Relaxed surfaces of CaPdAs (Pnma)

Miller indices refer to the conventional cell with roughly a = 7.2 Å, b = 4.3 Å, c = 8.0 Å. A slab's termination, or an adsorbate's site, needn't be the most stable one. Unless it was free, the lattice is the bulk crystal's, which may come from another functional.

A (101) slab (8 As, 8 Ca and 8 Pd atoms), relaxed in r2SCAN:
24
Lattice="4.3484 0 0 0 10.4361 0 0 0 23.3938" pbc="T T F"
Ca 3.261 9.638 7.494
Ca 1.087 4.505 7.629
As 1.087 7.551 7.624
Pd 3.261 2.408 8.231
As 1.087 1.201 8.276
Pd 3.261 6.749 8.525
Pd 1.087 9.368 9.613
As 3.261 4.424 9.685
Pd 1.087 3.23 10.422
As 3.261 8.472 10.648
Ca 3.261 1.056 10.672
Ca 1.087 6.39 10.695
As 1.087 1.964 12.745
Ca 3.261 4.046 12.698
Ca 1.087 9.38 12.722
Pd 3.261 7.206 12.972
As 1.087 6.013 13.709
Pd 3.261 1.068 13.781
Pd 1.087 3.687 14.869
As 3.261 9.235 15.118
Pd 1.087 8.028 15.163
As 3.261 2.885 15.77
Ca 3.261 5.931 15.764
Ca 1.087 0.798 15.9
